Relaxed structures from a DFT study of Al at the (11-22)[1-100] symmetric tilt grain boundary in hcp Ru

They can include metastable forms and reference structures, such as a clean host or a free molecule. Learned potentials proposed many of the starting structures, and made any amorphous part.

A bicrystal and its third vector (AlRu175), relaxed in r2SCAN:
176
Lattice="9.3673 5.0477 0 0 10.0955 -0.0001 0.0001 -0.0001 25.3765" pbc="T T T"
Ru 0.764 2.329 0
Ru 1.58 4.854 0
Ru 6.264 4.853 0
Ru 0.764 7.377 0
Ru 5.447 7.376 0
Ru 1.581 9.901 0
Ru 6.264 9.9 0
Ru 5.449 12.424 0
Ru 3.112 3.064 1.248
Ru 8.6 5.587 1.249
Ru 3.11 8.112 1.248
Ru 7.795 8.111 1.249
Ru 3.916 10.634 1.249
Ru 8.6 10.635 1.25
Ru 7.794 13.159 1.249
Ru 3.916 5.589 1.251
Ru 1.582 1.25 2.325
Ru 0.762 3.774 2.324
Ru 5.446 3.772 2.324
Ru 1.582 6.298 2.322
Ru 6.265 6.297 2.322
Ru 0.762 8.821 2.324
Ru 5.446 8.822 2.325
Ru 6.265 11.346 2.324
Ru 3.12 4.495 3.506
Ru 7.803 4.497 3.506
Ru 3.908 7.019 3.505
Ru 8.593 7.02 3.506
Ru 3.12 9.545 3.507
Ru 7.802 9.543 3.506
Ru 3.909 12.068 3.506
Ru 8.591 12.067 3.505
Ru 1.563 2.692 4.62
Ru 0.783 5.216 4.621
Ru 5.465 5.216 4.622
Ru 1.563 7.742 4.623
Ru 6.246 7.741 4.624
Ru 0.781 10.263 4.622
Ru 5.466 10.262 4.624
Ru 6.246 12.787 4.621
Ru 3.905 3.428 5.787
Ru 3.122 5.957 5.782
Ru 7.805 5.955 5.784
Ru 3.907 8.48 5.782
Ru 8.59 8.479 5.784
Ru 3.123 11.003 5.785
Ru 7.805 11.001 5.783
Ru 8.591 13.524 5.784
Ru 0.78 1.616 6.906
Ru 1.565 4.143 6.904
Ru 6.247 4.141 6.909
Ru 0.78 6.667 6.903
Ru 5.463 6.659 6.909
Ru 1.564 9.192 6.903
Ru 6.247 9.187 6.905
Ru 5.465 11.716 6.902
Ru 3.125 2.357 8.066
Ru 3.906 4.877 8.064
Ru 8.587 4.876 8.066
Ru 3.124 7.4 8.067
Ru 7.809 7.403 8.068
Ru 3.904 9.929 8.081
Ru 8.592 9.924 8.066
Ru 7.807 12.45 8.065
Ru 0.779 3.077 9.184
Ru 5.464 3.074 9.192
Ru 1.565 5.598 9.182
Ru 6.252 5.599 9.182
Ru 0.781 8.114 9.181
Ru 5.46 8.118 9.184
Ru 1.569 10.649 9.184
Ru 6.247 10.649 9.182
Ru 3.927 11.354 10.35
Ru 3.102 3.807 10.373
Ru 3.923 6.301 10.378
Ru 8.62 6.326 10.368
Ru 3.109 8.835 10.362
Ru 7.79 8.848 10.363
Ru 8.602 11.371 10.373
Ru 7.791 13.899 10.365
Ru 0.771 4.51 11.439
Ru 5.466 4.515 11.429
Ru 1.574 7.035 11.435
Ru 6.263 7.035 11.435
Ru 0.77 9.548 11.438
Ru 5.455 9.545 11.442
Ru 6.278 12.071 11.432
Ru 1.539 1.975 11.451
Al 3.951 2.648 12.689
Ru 7.8 5.241 12.689
Ru 3.106 5.26 12.689
Ru 3.916 7.762 12.689
Ru 8.597 7.773 12.689
Ru 3.102 10.255 12.689
Ru 7.794 10.289 12.689
Ru 8.617 12.813 12.689
Ru 1.539 1.974 13.926
Ru 0.771 4.51 13.938
Ru 5.466 4.514 13.948
Ru 1.574 7.035 13.942
Ru 6.263 7.035 13.943
Ru 0.77 9.548 13.939
Ru 5.455 9.545 13.936
Ru 6.278 12.071 13.945
Ru 3.103 3.807 15.004
Ru 3.923 6.301 15
Ru 8.62 6.326 15.009
Ru 3.109 8.835 15.015
Ru 7.79 8.848 15.014
Ru 3.927 11.354 15.027
Ru 8.602 11.371 15.004
Ru 7.791 13.899 15.012
Ru 0.779 3.077 16.193
Ru 5.464 3.074 16.185
Ru 1.565 5.598 16.195
Ru 6.252 5.598 16.196
Ru 0.781 8.114 16.196
Ru 5.46 8.118 16.193
Ru 1.569 10.649 16.194
Ru 6.247 10.649 16.196
Ru 3.125 2.357 17.311
Ru 3.906 4.877 17.313
Ru 8.588 4.876 17.312
Ru 3.124 7.4 17.31
Ru 7.81 7.403 17.309
Ru 3.904 9.929 17.296
Ru 8.592 9.923 17.311
Ru 7.807 12.45 17.312
Ru 0.78 1.616 18.471
Ru 1.566 4.143 18.473
Ru 6.247 4.14 18.468
Ru 0.78 6.667 18.474
Ru 5.463 6.659 18.469
Ru 1.564 9.191 18.474
Ru 6.247 9.187 18.473
Ru 5.465 11.715 18.475
Ru 3.905 3.427 19.59
Ru 3.122 5.957 19.595
Ru 7.805 5.954 19.593
Ru 3.907 8.479 19.595
Ru 8.591 8.479 19.593
Ru 3.123 11.003 19.592
Ru 7.805 11.001 19.594
Ru 8.591 13.524 19.593
Ru 1.563 2.691 20.757
Ru 0.783 5.216 20.756
Ru 5.465 5.216 20.755
Ru 1.564 7.741 20.755
Ru 6.246 7.741 20.753
Ru 0.782 10.263 20.755
Ru 5.467 10.261 20.753
Ru 6.246 12.787 20.757
Ru 3.12 4.495 21.871
Ru 7.803 4.497 21.871
Ru 3.909 7.019 21.872
Ru 8.593 7.019 21.871
Ru 3.12 9.544 21.871
Ru 7.802 9.543 21.871
Ru 3.909 12.067 21.871
Ru 8.592 12.067 21.872
Ru 1.582 1.25 23.052
Ru 0.762 3.774 23.054
Ru 5.447 3.772 23.053
Ru 1.582 6.297 23.055
Ru 6.265 6.297 23.055
Ru 0.762 8.82 23.053
Ru 5.446 8.821 23.053
Ru 6.266 11.346 23.053
Ru 3.112 3.064 24.129
Ru 3.917 5.588 24.126
Ru 8.6 5.587 24.128
Ru 3.11 8.112 24.129
Ru 7.796 8.111 24.128
Ru 3.917 10.634 24.128
Ru 8.6 10.634 24.128
Ru 7.794 13.159 24.128

A bicrystal and its third vector (Ru176), relaxed in r2SCAN:
176
Lattice="9.3673 5.0477 0 0 10.0955 0 0 0 25.3779" pbc="T T T"
Ru 0.762 2.329 0
Ru 1.579 4.853 0
Ru 6.263 4.853 0
Ru 0.762 7.377 0
Ru 5.446 7.377 0
Ru 1.579 9.9 0
Ru 6.263 9.9 0
Ru 5.446 12.424 0
Ru 3.111 3.065 1.249
Ru 3.915 5.588 1.249
Ru 8.599 5.588 1.249
Ru 3.111 8.112 1.249
Ru 7.794 8.112 1.249
Ru 3.915 10.636 1.249
Ru 8.599 10.636 1.249
Ru 7.794 13.16 1.249
Ru 1.581 1.25 2.323
Ru 0.761 3.774 2.323
Ru 5.445 3.774 2.323
Ru 1.581 6.298 2.323
Ru 6.264 6.298 2.323
Ru 0.761 8.822 2.323
Ru 5.445 8.822 2.323
Ru 6.264 11.346 2.323
Ru 3.118 4.497 3.506
Ru 7.802 4.497 3.506
Ru 3.907 7.021 3.506
Ru 8.591 7.021 3.506
Ru 3.118 9.544 3.506
Ru 7.802 9.544 3.506
Ru 3.907 12.068 3.506
Ru 8.591 12.068 3.506
Ru 1.561 2.693 4.621
Ru 0.78 5.216 4.621
Ru 5.464 5.216 4.621
Ru 1.561 7.74 4.621
Ru 6.245 7.74 4.621
Ru 0.78 10.264 4.621
Ru 5.464 10.264 4.621
Ru 6.245 12.788 4.621
Ru 3.905 3.431 5.785
Ru 3.121 5.955 5.785
Ru 7.804 5.955 5.785
Ru 3.905 8.479 5.785
Ru 8.589 8.479 5.785
Ru 3.121 11.003 5.785
Ru 7.804 11.003 5.785
Ru 8.589 13.526 5.785
Ru 0.779 1.617 6.904
Ru 1.563 4.141 6.904
Ru 6.247 4.141 6.904
Ru 0.779 6.665 6.904
Ru 5.462 6.665 6.904
Ru 1.563 9.188 6.904
Ru 6.247 9.188 6.904
Ru 5.462 11.712 6.904
Ru 3.122 2.355 8.068
Ru 3.903 4.879 8.068
Ru 8.587 4.879 8.068
Ru 3.122 7.403 8.068
Ru 7.806 7.403 8.068
Ru 3.903 9.927 8.068
Ru 8.587 9.927 8.068
Ru 7.806 12.451 8.068
Ru 0.777 3.075 9.183
Ru 5.46 3.075 9.183
Ru 1.565 5.599 9.183
Ru 6.249 5.599 9.183
Ru 0.777 8.123 9.183
Ru 5.46 8.123 9.183
Ru 1.565 10.646 9.183
Ru 6.249 10.646 9.183
Ru 3.103 3.798 10.366
Ru 3.922 6.321 10.366
Ru 8.606 6.321 10.366
Ru 3.103 8.845 10.366
Ru 7.787 8.845 10.366
Ru 3.922 11.369 10.366
Ru 8.606 11.369 10.366
Ru 7.787 13.893 10.366
Ru 1.573 1.983 11.44
Ru 0.769 4.507 11.44
Ru 5.452 4.507 11.44
Ru 1.573 7.031 11.44
Ru 6.257 7.031 11.44
Ru 0.769 9.555 11.44
Ru 5.452 9.555 11.44
Ru 6.257 12.079 11.44
Ru 3.921 2.719 12.689
Ru 3.104 5.243 12.689
Ru 7.788 5.243 12.689
Ru 3.921 7.767 12.689
Ru 8.605 7.767 12.689
Ru 3.104 10.291 12.689
Ru 7.788 10.291 12.689
Ru 8.605 12.814 12.689
Ru 1.573 1.983 13.938
Ru 0.769 4.507 13.938
Ru 5.452 4.507 13.938
Ru 1.573 7.031 13.938
Ru 6.257 7.031 13.938
Ru 0.769 9.555 13.938
Ru 5.452 9.555 13.938
Ru 6.257 12.079 13.938
Ru 3.103 3.798 15.012
Ru 3.922 6.321 15.012
Ru 8.606 6.321 15.012
Ru 3.103 8.845 15.012
Ru 7.787 8.845 15.012
Ru 3.922 11.369 15.012
Ru 8.606 11.369 15.012
Ru 7.787 13.893 15.012
Ru 0.777 3.075 16.195
Ru 5.46 3.075 16.195
Ru 1.565 5.599 16.195
Ru 6.249 5.599 16.195
Ru 0.777 8.123 16.195
Ru 5.46 8.123 16.195
Ru 1.565 10.646 16.195
Ru 6.249 10.646 16.195
Ru 3.122 2.355 17.31
Ru 3.903 4.879 17.31
Ru 8.587 4.879 17.31
Ru 3.122 7.403 17.31
Ru 7.806 7.403 17.31
Ru 3.903 9.927 17.31
Ru 8.587 9.927 17.31
Ru 7.806 12.451 17.31
Ru 0.779 1.617 18.474
Ru 1.563 4.141 18.474
Ru 6.247 4.141 18.474
Ru 0.779 6.665 18.474
Ru 5.462 6.665 18.474
Ru 1.563 9.188 18.474
Ru 6.247 9.188 18.474
Ru 5.462 11.712 18.474
Ru 3.905 3.431 19.593
Ru 3.121 5.955 19.593
Ru 7.804 5.955 19.593
Ru 3.905 8.479 19.593
Ru 8.589 8.479 19.593
Ru 3.121 11.003 19.593
Ru 7.804 11.003 19.593
Ru 8.589 13.526 19.593
Ru 1.561 2.693 20.757
Ru 0.78 5.216 20.757
Ru 5.464 5.216 20.757
Ru 1.561 7.74 20.757
Ru 6.245 7.74 20.757
Ru 0.78 10.264 20.757
Ru 5.464 10.264 20.757
Ru 6.245 12.788 20.757
Ru 3.118 4.497 21.872
Ru 7.802 4.497 21.872
Ru 3.907 7.021 21.872
Ru 8.591 7.021 21.872
Ru 3.118 9.544 21.872
Ru 7.802 9.544 21.872
Ru 3.907 12.068 21.872
Ru 8.591 12.068 21.872
Ru 1.581 1.25 23.054
Ru 0.761 3.774 23.054
Ru 5.445 3.774 23.054
Ru 1.581 6.298 23.054
Ru 6.264 6.298 23.054
Ru 0.761 8.822 23.054
Ru 5.445 8.822 23.054
Ru 6.264 11.346 23.054
Ru 3.111 3.065 24.129
Ru 3.915 5.588 24.129
Ru 8.599 5.588 24.129
Ru 3.111 8.112 24.129
Ru 7.794 8.112 24.129
Ru 3.915 10.636 24.129
Ru 8.599 10.636 24.129
Ru 7.794 13.16 24.129

A bicrystal and its third vector (AlRu43), relaxed in r2SCAN:
44
Lattice="4.6836 0 -0.0002 0 5.0477 -0.0001 -0.001 -0.0007 25.3743" pbc="T T T"
Ru 0.764 2.332 0.001
Ru 1.577 4.856 0
Ru 3.108 3.066 1.248
Ru 3.914 0.542 1.251
Ru 1.579 1.253 2.324
Ru 0.761 3.774 2.325
Ru 3.907 1.972 3.505
Ru 3.118 4.498 3.506
Ru 0.781 0.168 4.625
Ru 1.561 2.695 4.624
Ru 3.121 0.912 5.779
Ru 3.905 3.431 5.784
Ru 0.778 1.618 6.907
Ru 1.562 4.147 6.91
Ru 3.124 2.355 8.063
Ru 3.905 4.88 8.07
Ru 1.563 0.561 9.18
Ru 0.781 3.071 9.192
Ru 3.927 1.254 10.367
Ru 3.108 3.808 10.359
Ru 1.562 1.98 11.449
Ru 0.783 4.507 11.417
Ru 3.121 0.162 12.687
Al 3.939 2.652 12.687
Ru 1.56 1.977 13.926
Ru 0.781 4.504 13.958
Ru 3.925 1.252 15.008
Ru 3.106 3.805 15.015
Ru 1.561 0.558 16.195
Ru 0.78 3.068 16.183
Ru 3.122 2.353 17.312
Ru 3.903 4.878 17.305
Ru 0.776 1.616 18.468
Ru 1.561 4.145 18.465
Ru 3.119 0.91 19.596
Ru 3.903 3.429 19.591
Ru 0.779 0.166 20.751
Ru 1.56 2.693 20.751
Ru 3.906 1.97 21.87
Ru 3.117 4.496 21.869
Ru 0.759 3.773 23.05
Ru 1.578 1.251 23.051
Ru 3.913 0.54 24.124
Ru 3.107 3.064 24.127

A bicrystal and its third vector (Ru44), relaxed in r2SCAN:
{"group": "Pnma", "cell": {"a": 5.048, "b": 25.377, "c": 4.684}, "sites": [["Ru", "4c", 0.038, 0.25, 0.663], ["Ru", "8d", 0.0333, 0.5679, 0.1665], ["Ru", "8d", 0.1073, 0.7008, 0.836], ["Ru", "8d", 0.109, 0.1119, 0.3341], ["Ru", "8d", 0.1795, 0.5221, 0.6663], ["Ru", "8d", 0.248, 0.6584, 0.3373]]}
